Relaxed structures from a DFT study of interstitial H near the interface of nitrided SiO2 on 4H-SiC(11-20)

They can include metastable forms and reference structures, such as a clean host or a free molecule. Learned potentials proposed many of the starting structures, and made any amorphous part.

A periodic cell (C136H9N24O120Si214, net moment 1 μB), relaxed in HSE06:
503
Lattice="10.6618 10.0772 0 -10.6618 10.0772 0 0.2082 1.0451 27.3764" pbc="T T T"
Si -8.027 10.245 0.616
Si 2.636 10.243 0.619
C -7.937 12.207 0.582
C 2.747 12.2 0.59
Si 0.951 2.881 0.658
Si -0.71 5.384 0.696
Si -4.464 7.809 0.733
Si 6.202 7.816 0.728
C -4.364 9.683 0.72
C 6.304 9.69 0.721
Si -2.656 10.475 0.739
Si 8.015 10.482 0.744
Si 0.979 12.965 0.677
Si -0.714 15.477 0.697
Si 4.592 5.283 0.799
Si 0.937 7.841 0.789
Si -4.4 12.928 0.804
Si 6.268 12.929 0.808
Si 4.592 15.357 0.801
Si 0.942 17.923 0.793
N -4.449 4.601 0.921
N 0.875 4.641 0.871
N -6.034 7.03 0.931
N 4.633 7.033 0.926
N -0.647 7.132 0.919
N -9.653 9.606 0.873
N 1.007 9.604 0.871
N -2.816 12.222 0.93
N 7.852 12.228 0.935
N -4.45 14.678 0.918
N 0.872 14.731 0.868
N -0.642 17.222 0.928
C 0.041 2.127 2.149
C -1.726 4.666 2.138
C -7.042 9.657 2.142
C 3.621 9.655 2.142
C 0.038 12.202 2.15
C -1.727 14.745 2.134
Si 0.077 0.239 2.188
Si -1.749 2.776 2.194
C 3.582 4.639 2.235
Si -3.496 5.282 2.216
Si 1.819 5.271 2.217
C -3.453 7.168 2.169
C 1.88 7.152 2.232
C 7.211 7.17 2.166
Si 3.651 7.749 2.222
Si -7.011 7.75 2.226
Si -1.679 7.796 2.195
C -1.699 9.698 2.164
C 8.964 9.702 2.171
Si -5.287 10.337 2.216
Si 0.076 10.313 2.185
Si 5.378 10.339 2.217
Si -7.08 12.819 2.216
Si 3.588 12.82 2.223
Si -1.753 12.853 2.188
C 3.581 14.716 2.237
Si -3.497 15.36 2.213
Si 1.82 15.353 2.22
C 1.882 17.232 2.238
Si -1.677 17.878 2.199
C -5.318 12.22 2.262
C 5.351 12.221 2.267
Si 0.918 2.751 3.734
Si -0.839 5.282 3.735
Si -4.36 7.797 3.744
Si 6.302 7.796 3.742
C -4.374 9.689 3.739
C 6.289 9.689 3.74
Si -7.943 10.294 3.721
Si -2.592 10.325 3.74
Si 2.72 10.293 3.72
Si 8.07 10.326 3.745
C -7.97 12.193 3.738
C 2.692 12.192 3.739
Si 0.92 12.829 3.734
Si -0.84 15.359 3.734
C 0.935 4.644 3.759
C -4.376 4.659 3.773
Si 4.496 5.273 3.772
C -6.139 7.173 3.78
C -0.827 7.183 3.76
C 4.522 7.173 3.777
Si 0.96 7.792 3.763
C -9.723 9.686 3.753
C 0.939 9.685 3.75
C -2.598 12.227 3.76
C 8.065 12.227 3.765
Si -4.39 12.842 3.773
Si 6.275 12.843 3.778
C -4.376 14.736 3.77
C 0.934 14.72 3.758
Si 4.496 15.35 3.774
C -0.828 17.26 3.763
Si 0.96 17.871 3.766
Si 0.06 0.239 5.291
C 0.05 2.132 5.284
Si -1.722 2.761 5.299
C 3.605 4.639 5.297
C -1.722 4.65 5.28
Si -3.495 5.283 5.299
Si 1.828 5.272 5.292
C -3.482 7.176 5.284
C 1.845 7.169 5.294
C 7.179 7.176 5.282
Si -7.039 7.796 5.299
Si -1.709 7.8 5.292
Si 3.623 7.795 5.297
C -7.047 9.685 5.271
C -1.716 9.688 5.282
C 3.615 9.684 5.271
C 8.946 9.688 5.285
Si -5.267 10.315 5.279
Si 0.06 10.316 5.29
Si 5.394 10.315 5.279
C -5.281 12.21 5.295
C 0.05 12.21 5.284
C 5.38 12.21 5.297
Si -7.062 12.826 5.281
Si -1.722 12.838 5.296
Si 3.6 12.826 5.283
C -1.722 14.727 5.279
C 3.604 14.716 5.298
Si 1.828 15.349 5.292
Si -3.496 15.36 5.297
C 1.845 17.246 5.295
Si -1.71 17.877 5.294
Si 0.941 2.756 6.82
C -4.387 4.649 6.831
C 0.942 4.644 6.826
Si -0.83 5.28 6.819
Si 4.498 5.276 6.828
C -6.154 7.172 6.832
C -0.822 7.174 6.824
C 4.507 7.172 6.832
Si -4.379 7.798 6.816
Si 0.953 7.796 6.824
Si 6.282 7.798 6.816
C -9.714 9.685 6.83
C -4.383 9.687 6.815
C 0.948 9.685 6.83
C 6.278 9.686 6.816
Si -7.939 10.316 6.817
Si -2.607 10.319 6.82
Si 2.722 10.316 6.817
Si 8.055 10.319 6.822
C -7.946 12.209 6.823
C -2.615 12.213 6.831
C 2.716 12.209 6.824
C 8.047 12.213 6.832
Si -4.391 12.837 6.826
Si 0.94 12.833 6.821
Si 6.27 12.837 6.828
C -4.387 14.726 6.829
C 0.942 14.721 6.826
Si -0.83 15.357 6.819
Si 4.498 15.353 6.829
C -0.822 17.25 6.825
Si 0.953 17.873 6.825
C -3.487 7.174 8.345
C 7.175 7.174 8.345
Si -5.274 10.32 8.347
Si 5.388 10.32 8.348
C 0.051 2.132 8.357
Si -1.724 2.757 8.367
C -1.722 4.646 8.356
C 3.607 4.647 8.36
Si -3.495 5.281 8.36
Si 1.832 5.277 8.358
C 1.843 7.172 8.352
Si -7.044 7.798 8.364
Si -1.712 7.797 8.354
Si 3.617 7.798 8.363
C -7.05 9.688 8.357
C -1.716 9.686 8.356
C 3.611 9.688 8.357
C 8.946 9.686 8.357
Si 0.059 10.316 8.37
C -5.282 12.213 8.354
C 0.051 12.209 8.358
C 5.379 12.213 8.355
Si -7.057 12.835 8.363
Si -1.725 12.834 8.366
Si 3.604 12.835 8.365
C -1.722 14.723 8.356
C 3.607 14.724 8.361
Si -3.496 15.358 8.358
Si 1.832 15.354 8.358
C 1.843 17.249 8.352
Si -1.712 17.874 8.354
Si 0.059 20.393 8.37
Si 0.933 2.752 9.897
C 0.939 4.641 9.89
C -4.388 4.651 9.893
Si -0.836 5.274 9.894
Si 4.501 5.28 9.89
C -6.147 7.177 9.899
C -0.818 7.169 9.882
C 4.514 7.177 9.898
Si -4.372 7.8 9.878
Si 0.959 7.794 9.884
Si 6.29 7.8 9.878
C -9.713 9.683 9.918
C -4.381 9.688 9.874
C 0.949 9.683 9.918
C 6.28 9.688 9.875
Si -7.938 10.315 9.902
Si -2.605 10.318 9.893
Si 2.724 10.315 9.903
Si 8.057 10.318 9.894
C -7.95 12.211 9.907
C -2.619 12.212 9.904
C 2.711 12.211 9.908
C 8.042 12.212 9.905
Si -4.395 12.839 9.884
Si 0.933 12.829 9.898
Si 6.267 12.839 9.885
C -4.388 14.728 9.892
C 0.939 14.718 9.891
Si -0.836 15.351 9.894
Si 4.501 15.357 9.891
C -0.818 17.246 9.883
Si 0.959 17.871 9.885
C 0.041 2.127 11.43
C -1.737 4.639 11.436
C 3.62 4.656 11.423
Si -3.509 5.285 11.428
Si 1.835 5.267 11.418
C -3.479 7.181 11.403
C 1.855 7.173 11.403
C 7.183 7.181 11.403
Si -7.027 7.798 11.44
Si -1.693 7.799 11.414
Si 3.635 7.798 11.44
C -7.048 9.695 11.445
C -1.719 9.69 11.431
C 3.614 9.695 11.446
C 8.943 9.69 11.432
Si -5.262 10.323 11.403
Si 5.4 10.323 11.404
C -5.281 12.224 11.412
C 0.041 12.204 11.43
C 5.381 12.224 11.413
Si -7.069 12.841 11.446
Si 3.593 12.841 11.448
C -1.737 14.716 11.436
C 3.62 14.733 11.425
Si 1.835 15.344 11.419
Si -3.509 15.362 11.428
C 1.855 17.25 11.403
Si -1.693 17.876 11.414
Si -1.742 2.745 11.453
Si 0.057 10.308 11.468
Si -1.742 12.822 11.453
Si 0.057 20.385 11.468
Si -0.816 5.283 12.943
C -0.767 7.169 12.939
C -4.365 9.692 12.938
C 6.298 9.692 12.94
Si -0.817 15.36 12.943
C -0.767 17.247 12.939
Si 0.889 2.719 12.994
C 0.931 4.623 12.96
Si 4.482 5.289 12.981
C -6.103 7.171 13.002
C 4.559 7.171 13.002
Si -4.338 7.796 12.958
Si 1.001 7.788 12.955
Si 6.324 7.797 12.958
Si -7.954 10.336 12.988
Si -2.588 10.298 12.997
Si 2.708 10.337 12.99
Si 8.075 10.298 12.998
C -7.997 12.22 13.022
C -2.643 12.203 13.027
C 2.665 12.221 13.026
C 8.019 12.203 13.027
Si -4.412 12.847 12.965
Si 0.889 12.796 12.995
Si 6.25 12.847 12.965
C -4.395 14.737 13.002
C 0.93 14.7 12.96
C 6.267 14.737 13.004
Si 4.481 15.366 12.983
Si 1 17.865 12.955
C 0.953 9.677 13.067
C 0.953 19.754 13.066
N 2.02 7.104 14.215
N -5.442 12.217 14.236
N 5.22 12.218 14.236
N 2.018 17.181 14.215
N -0.089 2.002 14.303
N 3.49 4.625 14.289
N -3.33 7.137 14.251
N -1.648 9.577 14.33
N 9.015 9.577 14.331
N -0.09 12.08 14.303
N 3.489 14.702 14.292
N -3.331 17.215 14.251
Si -3.417 5.382 14.447
Si 1.883 5.372 14.387
Si -1.721 7.815 14.413
Si -5.316 10.456 14.352
Si 5.347 10.458 14.354
Si -7.021 12.951 14.448
Si 1.881 15.449 14.389
Si -3.418 15.46 14.446
Si -1.721 17.893 14.412
Si -1.667 2.767 14.518
C -1.661 4.669 14.529
Si -7.073 7.822 14.461
Si 3.591 7.822 14.461
C -7.011 9.687 14.462
C 3.651 9.687 14.463
Si -1.669 12.844 14.517
Si 3.642 12.952 14.453
C -1.662 14.747 14.529
Si -0.064 10.331 14.551
Si -0.062 20.407 14.552
H -7.519 10.043 15.367
H 3.143 10.042 15.368
O -4.324 10.112 15.569
O 6.338 10.123 15.573
O 0.919 5.162 15.704
O -1.016 7.112 15.723
O 0.916 15.24 15.705
O -1.017 17.191 15.723
O -4.198 4.944 15.792
H -2.244 12.351 15.786
H 8.419 12.351 15.787
O -4.199 15.022 15.79
Si -0.679 5.506 15.896
O -6.495 7.325 15.893
O 4.172 7.327 15.893
Si -0.682 15.584 15.896
O -7.524 12.606 15.974
O 3.151 12.605 15.983
O 0.435 9.917 16.075
O 0.441 19.99 16.074
O 4.151 4.68 17.101
Si -4.285 10.01 17.15
O 4.155 14.76 17.105
Si 6.379 10.02 17.154
Si -4.931 15.129 17.206
Si 5.734 15.133 17.208
O -1.111 5.073 17.393
Si -6.041 7.595 17.415
Si 4.625 7.596 17.416
Si -7.332 13.4 17.39
Si 3.335 13.403 17.399
O -1.121 15.154 17.392
O -5.549 9.121 17.605
O 5.126 9.117 17.609
O -2.92 9.318 17.59
O 7.757 9.346 17.587
O -4.837 6.569 17.749
Si 0.523 9.98 17.709
Si 0.531 20.055 17.708
O 5.823 6.563 17.752
O -4.256 11.486 17.752
O 6.395 11.492 17.765
O 0.415 1.445 18.127
O 1.905 3.579 18.075
O 0.404 11.524 18.134
O 1.903 13.654 18.07
O -4.264 14.073 18.221
O 6.403 14.081 18.226
O -8.721 9.418 18.269
O 1.934 9.421 18.265
O 3.414 7.334 18.448
O -0.605 9.163 18.549
O -6.447 12.576 18.473
O 4.219 12.593 18.497
O 3.415 17.407 18.452
O -0.598 19.244 18.552
Si -4.843 12.641 18.684
Si 5.825 12.652 18.7
Si 0.949 2.67 19.011
Si -0.789 5.027 18.973
Si -2.154 9.282 19.002
Si 8.516 9.297 19.002
Si 0.943 12.752 19.01
Si -0.794 15.114 18.972
O 0.435 6.037 19.319
Si -7.925 8.495 19.339
Si 2.733 8.498 19.334
O 0.427 16.129 19.309
O -0.347 3.54 19.418
O -0.349 13.627 19.417
O -2.769 8.024 19.8
O -2.774 18.111 19.783
O -2.045 5.496 19.889
O -2.422 10.59 19.926
O 8.254 10.598 19.94
O -2.045 15.583 19.897
O -6.723 9.29 20.063
O 3.933 9.301 20.052
O -4.383 12.404 20.194
O 6.306 12.423 20.206
O -8.863 12.263 20.292
O 1.794 12.273 20.292
O 1.782 7.896 20.498
O 1.785 17.971 20.503
Si 0.657 6.777 20.744
Si 0.647 16.862 20.738
Si -2.231 6.858 20.765
Si -2.233 16.956 20.757
Si -3.477 11.291 20.939
Si 7.196 11.296 20.953
O -0.764 7.388 21.233
O -0.768 17.492 21.221
O -4.531 10.161 21.449
O 6.128 10.166 21.437
Si -6.11 9.773 21.471
Si 4.548 9.785 21.458
O -6.937 11.103 21.826
O 3.726 11.117 21.812
Si -8.317 11.916 21.757
Si 2.343 11.926 21.754
O 1.032 5.706 21.904
O 0.998 15.778 21.89
O -3.201 6.615 22.023
O -3.201 16.73 22.02
O 8.042 12.049 22.113
O -2.622 12.071 22.071
O -6.351 8.586 22.54
O 4.298 8.601 22.527
O -9.491 11.061 22.485
O 1.17 11.072 22.483
O -7.99 13.235 22.64
O 2.676 13.24 22.641
O -0.983 4.116 22.653
O -0.981 14.175 22.716
O -3.671 14.332 22.904
O 7 14.299 22.942
Si -2.342 3.279 23.037
Si -2.374 13.361 23.023
Si 0.181 5.15 23.169
Si 0.181 15.236 23.182
Si -3.825 5.798 23.29
Si -3.826 15.902 23.277
O -5.365 6.299 23.549
O 5.302 6.336 23.547
Si -5.733 7.873 23.844
Si 4.921 7.906 23.838
O -0.475 6.355 23.992
O -0.476 16.447 23.998
O -4.273 8.493 24.076
O 6.364 8.564 24.077
Si -9.642 10.853 24.081
Si 0.993 10.881 24.078
Si 2.328 3.391 24.203
O 1.21 4.536 24.239
Si 2.335 13.485 24.201
O 1.262 14.67 24.229
O -0.563 10.769 24.422
O -8.765 9.593 24.54
O 10.134 10.737 24.454
O -2.231 12.822 24.543
O 1.864 9.623 24.553
O 8.576 12.866 24.565
O -2.968 5.983 24.663
O -2.971 16.078 24.652
O -9.005 12.139 24.827
O 1.619 12.176 24.822
O -3.136 10.485 25.025
O 7.553 10.539 25.031
O -1.795 18.357 25.025
Si -1.562 6.649 25.127
O -6.67 8.225 25.13
O -1.778 8.247 25.067
O 3.969 8.243 25.115
O -7.06 13.828 25.11
O 3.615 13.807 25.114
Si -1.573 16.763 25.117
Si -3.241 8.901 25.218
Si 7.416 8.953 25.206
Si -1.827 11.402 25.186
Si 8.888 11.422 25.204
Si -7.82 9.176 25.779
Si 2.824 9.191 25.774
H -0.895 13.88 25.896
H -0.222 13.776 26.216
O -1.124 6.122 26.594
O -3.758 8.381 26.648
O 6.912 8.413 26.636
O -7.275 10.489 26.629
O 3.381 10.496 26.626
Si -6.617 14.072 26.64
Si 4.058 14.064 26.641
O -1.151 16.27 26.598
H 0.421 3.617 26.797
O 1.883 8.376 26.807
O -1.537 11.39 26.77
O 9.159 11.412 26.79
O 1.886 18.453 26.811
O 4.117 5.619 26.867
O 5.607 13.549 26.854
O -5.068 13.551 26.852
O 4.12 15.689 26.869
H -4.694 11.072 27.205
H 5.974 11.082 27.207

A periodic cell (C136H9N24O120Si214, charge -1), relaxed in HSE06:
503
Lattice="10.6618 10.0772 0 -10.6618 10.0772 0 0.2082 1.0451 27.3764" pbc="T T T"
Si 2.625 10.236 0.625
C 2.712 12.195 0.59
Si 0.955 2.81 0.674
Si -0.709 5.356 0.7
Si -4.472 7.806 0.733
Si 6.2 7.808 0.736
C -4.366 9.676 0.721
C 6.3 9.68 0.729
Si -8.071 10.268 0.651
Si -2.656 10.469 0.742
Si 0.939 12.944 0.667
Si -0.722 15.448 0.695
Si 4.613 5.269 0.766
Si 0.937 7.821 0.791
Si 8.01 10.475 0.76
C -8.085 12.073 0.756
Si -4.398 12.899 0.838
Si 6.252 12.915 0.818
Si 4.583 15.347 0.808
Si 0.923 17.896 0.791
N -4.461 4.587 0.925
N 0.859 4.609 0.869
N -6.035 7.014 0.934
N 4.638 7.026 0.931
N -0.647 7.114 0.919
N -9.695 9.552 0.881
N 1.001 9.587 0.873
N -4.435 14.654 0.935
N 0.862 14.701 0.874
N -0.663 17.185 0.929
N -2.806 12.207 0.96
N 7.829 12.216 0.951
C -1.742 4.654 2.143
C 3.612 9.641 2.144
Si -7.136 12.756 2.149
C -1.729 14.724 2.142
Si 0.069 0.229 2.185
C -0.02 2.115 2.18
Si -1.771 2.762 2.215
C 3.576 4.609 2.178
Si 1.814 5.239 2.192
Si -3.504 5.27 2.217
C 1.877 7.131 2.231
C -3.46 7.157 2.168
C 7.205 7.152 2.172
Si -7.02 7.739 2.228
Si 3.647 7.73 2.22
Si -1.682 7.777 2.192
C -7.047 9.62 2.157
C -1.702 9.68 2.164
C 8.95 9.682 2.181
Si -5.307 10.32 2.214
Si 0.069 10.296 2.189
Si 5.368 10.325 2.222
C 0.037 12.186 2.159
Si -1.753 12.834 2.209
Si 3.571 12.807 2.225
C 3.572 14.7 2.242
Si -3.497 15.341 2.224
Si 1.809 15.334 2.221
C 1.872 17.206 2.237
Si -1.685 17.861 2.201
C -5.337 12.196 2.266
C 5.33 12.206 2.274
Si 0.914 2.727 3.727
Si 4.481 5.243 3.739
Si -0.84 5.264 3.73
Si -4.369 7.784 3.742
Si 6.292 7.779 3.742
C -4.38 9.673 3.742
C 6.277 9.672 3.746
Si -7.945 10.294 3.713
Si -2.602 10.308 3.741
Si 2.713 10.277 3.722
Si 8.059 10.311 3.748
C 2.683 12.177 3.747
Si 0.911 12.812 3.739
Si -0.843 15.347 3.736
C -4.387 4.645 3.776
C 0.933 4.627 3.754
C -6.146 7.153 3.784
C -0.832 7.167 3.761
C 4.514 7.152 3.776
Si 0.956 7.771 3.759
C -9.727 9.674 3.756
C 0.934 9.667 3.754
C -7.967 12.189 3.768
C -2.609 12.21 3.774
C 8.035 12.212 3.781
Si -4.41 12.821 3.771
Si 6.257 12.829 3.785
C -4.385 14.718 3.773
C 0.929 14.704 3.764
Si 4.488 15.337 3.777
C -0.832 17.246 3.766
Si 0.957 17.862 3.761
Si 0.057 0.229 5.287
C 0.04 2.121 5.292
Si -1.73 2.746 5.3
C -1.727 4.637 5.281
C 3.6 4.627 5.287
Si -3.5 5.27 5.296
Si 1.824 5.254 5.281
C -3.487 7.163 5.284
C 1.84 7.154 5.294
C 7.173 7.162 5.284
Si -7.045 7.787 5.297
Si -1.714 7.785 5.289
Si 3.617 7.776 5.293
C -7.053 9.673 5.277
C -1.721 9.673 5.284
C 3.608 9.668 5.274
C 8.94 9.675 5.289
Si -5.276 10.303 5.278
Si 0.054 10.301 5.29
Si 5.386 10.301 5.281
C -5.288 12.196 5.305
C 0.041 12.194 5.289
C 5.366 12.196 5.306
Si -7.074 12.811 5.284
Si -1.732 12.824 5.3
Si 3.59 12.813 5.287
C -1.729 14.714 5.282
C 3.597 14.701 5.303
Si -3.506 15.344 5.295
Si 1.822 15.339 5.292
C 1.84 17.234 5.297
Si -1.715 17.865 5.292
Si 0.936 2.743 6.82
C -4.392 4.637 6.833
C 0.939 4.633 6.826
Si -0.833 5.267 6.816
Si 4.492 5.264 6.817
C -6.158 7.16 6.835
C -0.826 7.161 6.825
C 4.503 7.16 6.833
Si -4.384 7.787 6.814
Si 0.949 7.782 6.82
Si 6.277 7.786 6.814
C -9.718 9.674 6.834
C -4.388 9.675 6.818
C 0.943 9.672 6.832
C 6.273 9.675 6.819
Si -7.943 10.307 6.816
Si -2.612 10.307 6.819
Si 2.716 10.302 6.816
Si 8.05 10.309 6.821
C -7.951 12.199 6.839
C -2.62 12.201 6.839
C 2.707 12.196 6.83
C 8.04 12.202 6.84
Si -4.398 12.825 6.826
Si 0.933 12.821 6.821
Si 6.264 12.826 6.829
C -4.392 14.714 6.832
C 0.936 14.71 6.829
Si -0.836 15.346 6.817
Si 4.493 15.343 6.828
C -0.827 17.239 6.827
Si 0.949 17.864 6.821
C -3.49 7.164 8.346
C 7.171 7.164 8.347
Si -5.278 10.31 8.347
Si 5.384 10.31 8.348
C 0.047 2.123 8.363
Si -1.728 2.748 8.368
C -1.725 4.636 8.358
C 3.604 4.638 8.359
Si -3.498 5.272 8.357
Si 1.829 5.267 8.353
C 1.84 7.162 8.353
Si -7.048 7.789 8.362
Si -1.715 7.786 8.351
Si 3.614 7.787 8.361
C -7.054 9.678 8.362
C -1.719 9.676 8.359
C 3.607 9.678 8.36
C 8.942 9.677 8.36
Si 0.055 10.306 8.369
C -5.286 12.203 8.359
C 0.046 12.199 8.362
C 5.374 12.203 8.359
Si -7.062 12.825 8.366
Si -1.729 12.824 8.368
Si 3.599 12.825 8.365
C -1.727 14.713 8.358
C 3.603 14.714 8.363
Si -3.501 15.349 8.356
Si 1.828 15.345 8.356
C 1.84 17.239 8.353
Si -1.716 17.865 8.352
Si 0.056 20.385 8.368
Si 0.93 2.745 9.897
C -4.39 4.643 9.893
C 0.938 4.634 9.891
Si -0.838 5.266 9.891
Si 4.498 5.273 9.886
C -6.149 7.169 9.899
C -0.82 7.161 9.883
C 4.512 7.17 9.9
Si -4.374 7.793 9.875
Si 0.957 7.785 9.883
Si 6.287 7.792 9.876
C -9.715 9.676 9.919
C -4.384 9.68 9.877
C 0.947 9.675 9.92
C 6.277 9.68 9.877
Si -7.94 10.308 9.902
Si -2.608 10.31 9.892
Si 2.721 10.307 9.902
Si 8.054 10.311 9.893
C -7.953 12.204 9.915
C -2.623 12.204 9.909
C 2.708 12.203 9.912
C 8.039 12.204 9.909
Si -4.399 12.832 9.885
Si 0.929 12.822 9.897
Si 6.263 12.832 9.885
C -4.39 14.72 9.894
C 0.936 14.711 9.892
Si -0.839 15.344 9.891
Si 4.498 15.35 9.889
C -0.821 17.239 9.883
Si 0.957 17.864 9.882
C 0.04 2.122 11.432
C -1.738 4.634 11.437
C 3.619 4.651 11.425
Si -3.51 5.28 11.424
Si 1.834 5.261 11.416
C -3.48 7.176 11.403
C 1.854 7.168 11.404
C 7.181 7.176 11.404
Si -7.028 7.792 11.437
Si -1.694 7.793 11.411
Si 3.633 7.792 11.44
C -7.049 9.689 11.447
C -1.72 9.685 11.433
C 3.612 9.69 11.448
C 8.941 9.685 11.433
Si -5.263 10.317 11.403
Si 5.399 10.317 11.403
C -5.282 12.219 11.416
C 0.039 12.198 11.432
C 5.379 12.218 11.415
Si -7.071 12.836 11.449
Si 3.591 12.835 11.448
C -1.739 14.711 11.436
C 3.619 14.727 11.425
Si 1.834 15.338 11.415
Si -3.511 15.357 11.426
C 1.854 17.245 11.402
Si -1.695 17.87 11.411
Si -1.743 2.739 11.453
Si 0.056 10.301 11.467
Si -1.744 12.816 11.453
Si 0.056 20.38 11.465
Si -0.816 5.279 12.942
C -0.766 7.165 12.939
C -4.365 9.688 12.94
C 6.297 9.688 12.941
Si -0.816 15.357 12.939
C -0.767 17.243 12.937
Si 0.889 2.716 12.994
C 0.931 4.62 12.961
Si 4.481 5.285 12.981
C -6.103 7.167 13.001
C 4.559 7.168 13.006
Si -4.338 7.793 12.955
Si 1.001 7.784 12.955
Si 6.324 7.793 12.957
Si -7.953 10.334 12.988
Si -2.588 10.294 12.996
Si 2.706 10.334 12.989
Si 8.075 10.295 12.996
C -7.998 12.218 13.03
C -2.644 12.199 13.03
C 2.664 12.218 13.03
C 8.018 12.2 13.029
Si -4.413 12.844 12.965
Si 0.888 12.793 12.994
Si 6.25 12.844 12.963
C -4.395 14.734 13.004
C 0.93 14.696 12.959
C 6.267 14.734 13.001
Si 4.482 15.362 12.979
Si 1.001 17.862 12.951
C 0.952 9.673 13.069
C 0.954 19.75 13.064
N -3.33 7.136 14.249
N 2.021 7.103 14.219
N -5.443 12.217 14.239
N 5.22 12.217 14.235
N 2.02 17.18 14.212
N -0.089 2 14.305
N 3.49 4.624 14.293
N -1.648 9.574 14.33
N 9.018 9.576 14.33
N -0.09 12.078 14.305
N 3.491 14.7 14.291
N -3.329 17.214 14.251
Si -3.416 5.381 14.44
Si 1.883 5.37 14.386
Si -1.72 7.813 14.409
Si -5.313 10.456 14.353
Si 5.346 10.457 14.351
Si 1.884 15.447 14.382
Si -3.415 15.458 14.443
Si -1.719 17.892 14.407
Si -1.668 2.764 14.518
C -1.661 4.667 14.532
Si -7.071 7.821 14.456
Si 3.592 7.822 14.465
C -7.009 9.686 14.463
C 3.651 9.687 14.464
Si -0.065 10.329 14.55
Si -1.668 12.843 14.517
Si -7.021 12.951 14.454
Si 3.644 12.951 14.454
C -1.66 14.746 14.528
Si -0.058 20.405 14.546
H -7.517 10.039 15.368
H 3.143 10.043 15.369
O -4.312 10.128 15.569
O 6.339 10.13 15.57
O 0.919 5.16 15.704
O -1.015 7.113 15.721
O 0.922 15.239 15.7
O -1.01 17.194 15.716
O -4.206 4.951 15.782
H -2.241 12.354 15.789
H 8.42 12.35 15.788
O -4.194 15.022 15.79
Si -0.678 5.507 15.897
O -6.493 7.332 15.891
O 4.173 7.345 15.905
Si -0.674 15.588 15.888
O -7.514 12.615 15.988
O 3.164 12.612 15.992
O 0.432 9.918 16.076
O 0.462 19.99 16.063
O 4.162 4.695 17.106
Si 6.397 10.046 17.15
O 4.154 14.783 17.106
Si -4.276 10.034 17.15
Si -4.92 15.14 17.207
Si 5.734 15.154 17.199
O -1.103 5.087 17.399
Si -6.031 7.616 17.407
Si 4.645 7.612 17.423
Si -7.321 13.416 17.401
Si 3.341 13.421 17.402
O -1.102 15.171 17.389
O -5.541 9.142 17.595
O 5.164 9.126 17.623
O -2.911 9.349 17.602
O 7.798 9.412 17.57
O -4.826 6.59 17.737
O 5.842 6.575 17.747
Si 0.526 9.988 17.708
Si 0.562 20.082 17.694
O -4.253 11.508 17.755
O 6.385 11.52 17.755
O 0.427 1.478 18.087
O 1.919 3.602 18.09
O 0.416 11.534 18.127
O 1.904 13.669 18.065
O -4.251 14.091 18.227
O 6.411 14.11 18.216
O 1.936 9.42 18.256
O -8.687 9.463 18.264
O 3.444 7.356 18.468
O -6.435 12.599 18.489
O 4.225 12.628 18.512
O 3.43 17.436 18.451
O -0.561 19.274 18.546
O -0.601 9.183 18.56
Si -4.83 12.661 18.695
Si 5.835 12.684 18.697
Si 0.953 2.682 19.007
Si -0.78 5.043 18.98
Si -2.148 9.307 19.017
Si 8.553 9.347 18.986
Si 0.942 12.768 19.003
Si -0.772 15.134 18.966
O 0.447 6.045 19.332
Si -7.895 8.534 19.336
Si 2.741 8.519 19.339
O 0.466 16.126 19.316
O -0.343 3.55 19.416
O -0.355 13.638 19.404
O -2.74 18.155 19.749
O -2.766 8.044 19.804
O -2.036 5.517 19.892
O -2.408 10.611 19.949
O 8.296 10.644 19.931
O -2.024 15.623 19.874
O 3.922 9.355 20.047
O -6.692 9.322 20.064
O -4.359 12.431 20.203
O 6.346 12.468 20.195
O -8.879 12.239 20.283
O 1.781 12.305 20.293
O 1.795 7.909 20.501
O 1.811 18.003 20.49
Si 0.685 16.886 20.734
Si -2.198 17.002 20.724
Si 0.667 6.792 20.756
Si -2.223 6.88 20.768
Si 7.231 11.339 20.942
Si -3.458 11.324 20.963
O -0.756 7.414 21.229
O -0.732 17.524 21.193
Si 4.564 9.87 21.431
O 6.152 10.207 21.393
Si -6.1 9.81 21.484
O -4.52 10.201 21.475
Si 2.353 11.969 21.75
O -6.931 11.141 21.821
O 3.775 11.228 21.758
Si -8.331 11.927 21.759
O 1.036 5.733 21.924
O 1.045 15.826 21.906
O -3.195 6.641 22.023
O -3.17 16.798 21.977
O -2.602 12.11 22.092
O 8.059 12.082 22.118
O -6.351 8.622 22.545
O 4.297 8.732 22.536
O -9.481 11.047 22.492
O 1.22 11.064 22.478
O 2.623 3.188 22.615
O 2.644 13.286 22.645
O -0.974 4.141 22.671
O -0.943 14.225 22.691
O 7.006 14.327 22.941
O -3.612 14.399 22.856
Si -2.33 13.415 23.025
Si -2.335 3.309 23.054
Si 0.193 5.17 23.195
Si 0.208 15.284 23.187
Si -3.8 15.974 23.229
Si -3.823 5.827 23.291
O 5.323 6.447 23.414
O -5.361 6.334 23.541
Si 4.947 7.994 23.807
Si -5.739 7.904 23.855
O -0.472 6.38 24.005
O -0.443 16.506 23.987
O -4.284 8.541 24.083
O 6.399 8.615 24.074
Si -9.624 10.867 24.096
Si 1.002 10.885 24.072
Si 2.348 3.413 24.203
Si 2.32 13.504 24.214
O 1.221 4.554 24.261
O 1.241 14.685 24.264
O -0.559 10.8 24.398
O 10.145 10.796 24.46
O -8.789 9.586 24.561
O 1.85 9.622 24.565
O -2.152 12.896 24.555
O 8.564 12.897 24.582
O -2.938 16.167 24.594
O -2.97 6.014 24.66
O -8.955 12.147 24.816
O 1.621 12.181 24.815
H -4.816 14.864 24.893
O -3.118 10.532 25.01
O -7.009 13.856 25.029
Si -1.565 6.678 25.136
O -6.689 8.224 25.132
O -1.781 8.277 25.06
O 3.989 8.284 25.091
O 7.568 10.566 25.051
O 3.607 13.814 25.118
Si -1.539 16.799 25.117
O -1.758 18.397 25.077
Si -3.24 8.945 25.217
Si 7.44 8.98 25.227
Si -1.807 11.448 25.185
Si 8.899 11.457 25.226
Si -7.843 9.167 25.808
Si 2.829 9.195 25.777
Si -5.809 14.518 25.866
O -1.147 6.136 26.597
O -3.756 8.406 26.64
O 6.91 8.416 26.637
O 3.377 10.505 26.625
O -1.13 16.221 26.575
O 4.33 5.748 26.693
O -7.309 10.45 26.669
Si 4.039 14.058 26.654
H 0.353 3.594 26.841
O 1.899 8.369 26.808
O -1.525 11.42 26.768
O 9.162 11.426 26.809
O -4.958 13.521 26.841
H 0.407 13.675 26.809
O 1.856 18.405 26.808
O 5.585 13.535 26.865
O 4.108 15.682 26.876
H -4.709 11.072 27.217
H 5.968 11.07 27.215
